Relaxed point defects in LaAg4Zn2 (I4/mmm)

Each is one defect in a periodic cell, named by the atoms that it adds and removes. Nearby atoms may have rearranged, and its site needn't be the most stable one. Unless it was free, the lattice is the bulk crystal's, which may come from another functional.

One La vacancy (Ag32La7Zn16), relaxed in r2SCAN:
55
Lattice="0 0 10.7187 7.0547 -7.0547 -5.3594 7.0547 7.0547 5.3594" pbc="T T T"
Ag 5.684 -5.684 -2.685
La 3.527 -3.527 -2.68
Zn 7.055 -3.512 -1.329
Ag 4.899 -4.899 0
Ag 4.794 -2.119 0
Ag 9.315 -2.119 0
Ag 1.937 -1.937 0
La 7.055 0 0
Zn 7.055 -3.512 1.329
Zn 3.524 0 1.358
Zn 10.585 0 1.358
Ag 5.684 -5.684 2.685
La 3.527 -3.527 2.68
Ag 1.37 -1.37 2.674
Ag 5.675 -1.38 2.68
Ag 8.435 -1.38 2.68
Ag 1.37 1.37 2.674
Ag 5.675 1.38 2.68
Ag 8.435 1.38 2.68
La 3.527 3.527 2.68
Zn 7.055 -3.53 4.001
Zn 3.542 0 4.03
Zn 10.567 0 4.03
Zn 7.055 3.53 4.001
Ag 5.118 -5.118 5.359
Ag 4.936 -2.261 5.359
Ag 9.173 -2.261 5.359
Ag 2.156 -2.156 5.359
La 0 0 5.359
La 7.055 0 5.359
Ag 2.156 2.156 5.359
Ag 4.936 2.261 5.359
Ag 9.173 2.261 5.359
Ag 5.118 5.118 5.359
Zn 7.055 -3.53 6.717
Zn 3.542 0 6.689
Zn 10.567 0 6.689
Zn 7.055 3.53 6.717
Ag 1.37 -1.37 8.044
Ag 5.675 -1.38 8.039
Ag 8.435 -1.38 8.039
Ag 1.37 1.37 8.044
Ag 5.675 1.38 8.039
Ag 8.435 1.38 8.039
La 3.527 3.527 8.039
Ag 5.684 5.684 8.034
Zn 3.524 0 9.361
Zn 10.585 0 9.361
Zn 7.055 3.512 9.389
Ag 1.937 1.937 10.719
Ag 4.794 2.119 10.719
Ag 9.315 2.119 10.719
Ag 4.899 4.899 10.719
Zn 7.055 3.512 12.048
Ag 5.684 5.684 13.404
